Relaxed structures from a DFT study of the bcc W(110) / 7 atomic planes of N-terminated rock-salt TaN(111) / bcc W(110) junction

They can include metastable forms and reference structures, such as a clean host or a free molecule. Learned potentials proposed many of the starting structures, and made any amorphous part.

The stack (N20Ta15W60), relaxed in r2SCAN under constraints:
95
Lattice="5.4542 0 0 -2.7271 7.7657 0 0 0 42" pbc="T T F"
W 0.909 1.294 6.5
W 3.636 1.294 6.5
W 0 3.883 6.5
W 2.727 3.883 6.5
W -0.909 6.471 6.5
W 1.818 6.471 6.5
W 0 0 8.746
W 2.727 0 8.746
W -0.909 2.589 8.746
W 1.818 2.589 8.746
W -1.818 5.177 8.746
W 0.909 5.177 8.746
W 0.909 1.295 11
W 3.635 1.294 10.993
W 0.001 3.887 10.988
W 2.727 3.883 11.001
W -0.909 6.466 10.994
W 1.815 6.475 11
W 2.74 0.017 13.248
W 1.813 2.592 13.228
W 4.53 2.576 13.236
W 0.918 5.19 13.243
W 3.63 5.176 13.213
W -2.716 7.764 13.243
W 3.628 1.283 15.448
W -0.093 3.871 15.412
W -0.836 6.517 15.434
W 0.873 1.337 15.507
W 2.671 3.846 15.499
W 1.937 6.438 15.508
N 5.008 0.664 17.098
N 2.378 2.179 17.085
N 2.286 5.193 17.199
N -0.343 6.78 17.337
N -0.362 3.758 17.386
Ta 3.255 0.624 18.425
Ta 0.525 2.163 18.445
Ta -2.228 6.822 18.36
Ta 3.263 3.706 18.466
Ta 0.521 5.252 18.51
N 5.074 0.594 19.716
N 2.339 5.313 19.743
N 2.37 2.127 19.809
N -0.378 3.686 19.908
N -0.329 6.839 19.854
Ta 1.347 0.475 21.129
Ta 1.534 3.797 21.146
Ta -1.383 5.364 21.115
Ta 4.154 1.984 21.216
Ta 1.522 6.868 21.203
N 0.636 2.213 22.227
N 3.391 3.67 22.216
N 0.412 5.282 22.321
N 3.08 0.402 22.446
N -2.022 6.837 22.549
Ta 2.365 5.216 23.433
Ta 5.027 0.649 23.515
Ta 2.417 2.189 23.526
Ta -0.429 3.624 23.609
Ta -0.384 6.867 24.166
N 1.447 3.73 24.528
N 1.605 6.739 24.679
N 1.284 0.826 24.773
N -1.373 5.123 24.754
N 4.089 2.079 24.955
W -0.145 1.187 26.519
W 2.516 1.186 26.467
W -1.145 3.731 26.494
W -2.033 6.263 26.496
W 1.537 3.781 26.558
W 0.75 6.417 26.624
W 0.701 2.453 28.737
W -1.106 7.635 28.737
W 3.43 2.463 28.755
W -0.207 5.05 28.775
W 2.539 5.056 28.75
W 1.63 7.661 28.751
W -0.198 1.17 30.992
W 2.526 1.172 30.988
W -1.108 3.755 30.99
W 1.619 3.756 31.005
W -2.019 6.349 30.99
W 0.714 6.34 30.991
W 0.71 2.463 33.243
W 3.438 2.463 33.243
W -0.199 5.051 33.243
W 2.528 5.051 33.243
W -1.108 7.64 33.243
W 1.619 7.64 33.243
W -0.199 1.169 35.489
W 2.529 1.169 35.489
W -1.108 3.757 35.489
W 1.619 3.757 35.489
W -2.017 6.346 35.489
W 0.71 6.346 35.489

The stack (N20Ta15W60), relaxed in r2SCAN under constraints:
95
Lattice="5.4542 0 0 -2.7271 7.7657 0 0 0 42" pbc="T T F"
W 0.909 1.294 6.5
W 3.636 1.294 6.5
W 0 3.883 6.5
W 2.727 3.883 6.5
W -0.909 6.471 6.5
W 1.818 6.471 6.5
W 0 0 8.746
W 2.727 0 8.746
W -0.909 2.589 8.746
W 1.818 2.589 8.746
W -1.818 5.177 8.746
W 0.909 5.177 8.746
W 0.91 1.295 11
W 3.636 1.295 10.989
W 0.003 3.889 10.991
W 2.728 3.883 11.002
W -0.907 6.465 10.99
W 1.817 6.474 11
W 2.746 0.017 13.239
W 1.811 2.594 13.231
W 4.528 2.579 13.24
W 0.923 5.188 13.243
W 3.631 5.178 13.224
W -2.713 7.764 13.23
W 3.604 1.271 15.432
W -0.097 3.867 15.415
W -0.811 6.52 15.422
W 0.867 1.32 15.498
W 2.655 3.853 15.518
W 1.969 6.48 15.54
N 4.928 0.53 17.065
N 2.316 2.155 17.059
N 2.19 5.184 17.223
N -0.519 3.761 17.347
N -0.515 6.738 17.374
Ta 3.132 0.557 18.414
Ta 0.406 2.12 18.376
Ta -2.336 6.767 18.449
Ta 3.138 3.676 18.457
Ta 0.403 5.231 18.52
N 4.923 0.608 19.69
N 2.267 2.1 19.771
N -0.525 3.657 19.805
N 2.254 5.204 19.856
N -0.515 6.787 19.903
Ta 1.212 0.682 21.085
Ta 1.23 3.539 21.125
Ta 1.402 6.865 21.136
Ta 4.127 2.115 21.2
Ta -1.438 5.084 21.256
N 0.522 5.274 22.232
N -2.203 6.778 22.224
N 2.988 0.577 22.321
N 2.969 3.454 22.422
N 0.571 2.138 22.542
Ta 4.955 0.526 23.435
Ta -0.554 3.715 23.513
Ta 2.302 5.251 23.519
Ta -0.552 6.695 23.607
Ta 2.216 2.173 24.148
N 1.324 6.794 24.523
N 1.228 0.436 24.747
N 4.198 2.042 24.675
N 1.165 3.893 24.767
N -1.486 5.152 24.959
W 0.582 1.574 26.495
W -0.26 4.263 26.517
W 2.399 4.265 26.461
W -1.264 6.806 26.494
W 3.361 1.728 26.621
W 1.418 6.857 26.551
W 5.151 0.369 28.747
W 1.505 2.948 28.734
W 4.241 2.974 28.747
W 0.586 5.532 28.734
W 2.405 0.363 28.772
W 3.315 5.541 28.752
W 0.592 1.662 30.987
W 3.325 1.653 30.988
W -0.313 4.248 30.988
W 2.411 4.25 30.985
W -1.224 6.833 30.987
W 1.504 6.834 31.001
W 2.414 0.364 33.239
W 5.141 0.364 33.239
W 1.505 2.953 33.239
W 4.232 2.953 33.239
W 0.596 5.542 33.239
W 3.323 5.542 33.239
W 0.596 1.659 35.486
W 3.323 1.659 35.486
W -0.313 4.247 35.486
W 2.414 4.247 35.486
W -1.222 6.836 35.486
W 1.505 6.836 35.486

The stack (N20Ta15W60), relaxed in r2SCAN under constraints:
95
Lattice="5.4542 0 0 -2.7271 7.7657 0 0 0 42" pbc="T T F"
W 0.909 1.294 6.5
W 3.636 1.294 6.5
W 0 3.883 6.5
W 2.727 3.883 6.5
W -0.909 6.471 6.5
W 1.818 6.471 6.5
W 0 0 8.746
W 2.727 0 8.746
W -0.909 2.589 8.746
W 1.818 2.589 8.746
W -1.818 5.177 8.746
W 0.909 5.177 8.746
W 0.906 1.3 10.998
W 3.638 1.291 10.998
W 0 3.884 10.984
W 2.727 3.885 10.999
W -0.907 6.468 11
W 1.817 6.47 10.997
W 1.826 2.59 13.214
W 4.534 2.584 13.238
W -1.811 5.177 13.234
W 2.716 7.745 13.238
W 2.726 0.005 13.252
W 0.918 5.188 13.251
W 0.87 1.223 15.364
W 0.082 3.859 15.431
W 3.653 1.377 15.494
W 2.764 3.909 15.495
W -0.897 6.454 15.522
W 1.764 6.453 15.469
N 2.984 5.561 17.033
N 2.991 2.517 17.235
N 0.333 6.814 17.216
N 0.012 0.901 17.309
N 0.171 3.91 17.46
Ta 2.001 0.773 17.823
Ta 2.046 4.016 18.379
Ta -0.799 5.452 18.464
Ta 2.045 6.992 18.473
Ta -0.747 2.424 18.556
N 3.64 0.803 19.439
N -1.463 7.239 19.542
N 1.206 2.358 19.667
N 3.68 3.97 19.771
N 0.983 5.427 19.761
Ta 0.095 0.772 20.785
Ta 0.084 3.844 20.843
Ta 2.918 5.656 20.773
Ta 3 2.276 20.874
Ta 0.27 7.164 20.859
N 1.947 0.802 22.134
N 1.995 3.954 22.08
N -0.721 2.327 22.246
N -0.752 5.513 22.18
N 1.998 7.046 22.273
Ta 1.096 2.388 23.479
Ta 3.809 3.934 23.522
Ta 1.092 5.477 23.544
Ta 3.846 0.818 23.628
Ta -1.637 7.016 23.563
N 1.98 3.882 24.603
N 1.962 0.86 24.651
N -0.669 2.446 24.79
N -0.762 5.461 24.904
N 2.063 6.979 24.892
W -0.327 1.198 26.48
W -1.058 3.792 26.489
W 0.74 6.301 26.482
W -2.014 6.355 26.541
W 2.448 1.121 26.555
W 1.706 3.767 26.576
W 0.695 2.447 28.745
W -1.127 7.621 28.741
W 1.602 7.64 28.746
W 3.437 2.461 28.775
W -0.2 5.045 28.76
W 2.537 5.061 28.753
W -0.202 1.162 30.989
W 2.521 1.172 30.995
W -1.115 3.754 30.987
W 1.611 3.75 31
W -2.023 6.343 30.996
W 0.703 6.342 30.989
W 0.703 2.46 33.243
W 3.43 2.46 33.243
W -0.206 5.049 33.243
W 2.521 5.049 33.243
W -1.115 7.637 33.243
W 1.612 7.637 33.243
W -0.206 1.166 35.489
W 2.521 1.166 35.489
W -1.115 3.754 35.489
W 1.612 3.754 35.489
W -2.024 6.343 35.489
W 0.703 6.343 35.489

The stack (N20Ta15W60), relaxed in r2SCAN under constraints:
95
Lattice="5.4542 0 0 -2.7271 7.7657 0 0 0 42" pbc="T T F"
W 0.909 1.294 6.5
W 3.636 1.294 6.5
W 0 3.883 6.5
W 2.727 3.883 6.5
W -0.909 6.471 6.5
W 1.818 6.471 6.5
W 0 0 8.746
W 2.727 0 8.746
W -0.909 2.589 8.746
W 1.818 2.589 8.746
W -1.818 5.177 8.746
W 0.909 5.177 8.746
W 0.913 1.295 10.999
W 3.636 1.303 10.987
W 0 3.883 11
W 2.727 3.881 10.998
W -0.907 6.472 10.99
W 1.815 6.476 10.997
W -0.001 0.009 13.227
W -0.902 2.586 13.248
W 1.798 2.589 13.248
W -1.814 5.184 13.228
W 0.915 5.169 13.24
W -0.008 7.752 13.237
W 3.554 1.273 15.423
W 2.818 3.916 15.435
W -0.859 6.497 15.387
W 1.869 6.461 15.515
W 0.898 1.297 15.589
W -0.017 3.881 15.559
N 0.465 5.633 16.956
N -2.137 7.299 16.971
N 0.607 2.664 17.181
N 3.714 4.104 17.287
N 3.803 1.186 17.428
Ta -0.161 7.434 17.931
Ta 2.525 2.618 18.046
Ta 2.469 5.621 18.156
Ta 0.068 1.078 18.485
Ta -0.019 4.205 18.473
N -1.102 5.849 19.406
N 1.675 7.188 19.417
N 2.061 1.082 19.605
N 2.018 4.063 19.617
N 4.517 2.64 19.659
Ta 0.809 5.631 20.678
Ta 0.981 2.588 20.765
Ta -1.807 7.316 20.785
Ta 3.899 0.976 20.857
Ta 3.82 4.218 20.956
N 2.636 5.64 21.895
N 0.047 7.327 21.967
N 2.848 2.561 22.068
N 0.189 1.288 22.217
N 0.226 4.063 22.219
Ta 2.048 7.269 23.129
Ta -0.835 5.81 23.162
Ta 2.056 4.224 23.46
Ta 1.875 1.25 23.588
Ta 4.451 2.781 23.637
N 3.76 0.92 24.182
N 0.989 5.869 24.228
N -1.749 7.317 24.457
N 0.888 2.753 24.681
N -1.489 4.56 24.774
W 2.443 3.486 26.065
W 0.76 0.943 26.168
W 3.463 0.958 26.222
W -1.202 6.112 26.206
W 1.422 6.085 26.2
W -0.289 3.529 26.3
W 1.59 2.239 28.443
W 4.307 2.256 28.433
W 0.659 4.826 28.442
W 3.372 4.841 28.434
W 2.488 7.417 28.428
W -0.246 7.425 28.458
W 0.655 0.945 30.673
W 3.388 0.939 30.687
W -0.251 3.534 30.683
W 2.48 3.531 30.68
W -1.157 6.124 30.678
W 1.573 6.126 30.686
W 1.571 2.242 32.93
W 4.298 2.242 32.93
W 0.662 4.83 32.93
W 3.389 4.83 32.93
W -0.247 7.419 32.93
W 2.48 7.419 32.93
W 0.662 0.947 35.176
W 3.389 0.947 35.176
W -0.247 3.536 35.176
W 2.48 3.536 35.176
W -1.156 6.124 35.176
W 1.571 6.124 35.176

One of the parted halves (N20Ta15W30), relaxed in r2SCAN with the first 12 atoms held:
65
Lattice="5.4542 0 0 -2.7271 7.7657 0 0 0 42" pbc="T T F"
W 0.909 1.294 6.5
W 3.636 1.294 6.5
W 0 3.883 6.5
W 2.727 3.883 6.5
W -0.909 6.471 6.5
W 1.818 6.471 6.5
W 0 0 8.746
W 2.727 0 8.746
W -0.909 2.589 8.746
W 1.818 2.589 8.746
W -1.818 5.177 8.746
W 0.909 5.177 8.746
W 0.912 1.296 11.003
W 3.638 1.304 10.988
W 0.004 3.882 11
W 2.731 3.881 10.996
W -0.906 6.474 10.99
W 1.815 6.477 10.999
W 5.442 0.009 13.237
W -0.905 2.584 13.248
W 1.803 2.591 13.248
W -1.81 5.188 13.218
W 0.922 5.171 13.231
W -0.016 7.756 13.241
W 3.52 1.289 15.431
W 2.848 3.937 15.442
W -0.894 6.483 15.373
W 0.063 3.89 15.508
W 0.858 1.298 15.609
W 1.858 6.499 15.558
N 0.348 5.507 16.909
N -2.165 7.293 17.021
N 0.441 2.673 17.235
N 3.665 1.219 17.44
N 3.438 4.2 17.412
Ta -0.183 7.362 17.855
Ta 2.35 2.637 17.954
Ta 2.242 5.735 18.226
Ta -0.237 4.274 18.531
Ta -0.159 1.121 18.577
N 1.826 1.056 19.369
N -1.254 5.926 19.464
N 1.572 7.276 19.635
N 1.751 4.077 19.653
N 4.365 2.643 19.766
Ta 3.285 1.059 20.826
Ta 0.838 2.464 20.821
Ta 0.59 5.7 20.811
Ta -1.95 7.423 20.794
Ta 3.564 4.284 20.934
N 0.039 4.071 22.127
N 2.428 5.821 22.075
N -0.232 1.06 22.161
N 2.557 2.615 22.173
N -0.191 7.38 22.151
Ta -1.104 5.705 23.209
Ta 4.389 2.753 23.41
Ta 1.596 4.238 23.62
Ta 1.74 7.302 23.592
Ta 1.723 1.089 23.712
N 3.437 4.209 24.347
N 3.509 1.108 24.415
N 0.75 2.626 24.428
N 0.727 5.792 24.355
N -1.971 7.313 24.404

One of the parted halves (W30), relaxed in r2SCAN with the first 12 atoms held:
30
Lattice="5.4542 0 0 -2.7271 7.7657 0 0 0 42" pbc="T T F"
W 1.571 2.242 32.93
W 4.298 2.242 32.93
W 0.662 4.83 32.93
W 3.389 4.83 32.93
W -0.247 7.419 32.93
W 2.48 7.419 32.93
W 0.662 0.947 35.176
W 3.389 0.947 35.176
W -0.247 3.536 35.176
W 2.48 3.536 35.176
W -1.156 6.124 35.176
W 1.571 6.124 35.176
W 0.662 0.947 26.257
W 3.389 0.947 26.257
W -0.246 3.536 26.257
W 2.481 3.536 26.258
W -1.156 6.124 26.257
W 1.571 6.125 26.257
W 1.571 2.242 28.429
W 4.298 2.242 28.429
W 0.662 4.83 28.429
W 3.389 4.83 28.429
W -0.247 7.419 28.429
W 2.48 7.419 28.429
W 0.662 0.947 30.68
W 3.389 0.947 30.68
W -0.247 3.536 30.68
W 2.48 3.536 30.68
W -1.156 6.125 30.68
W 1.571 6.124 30.68
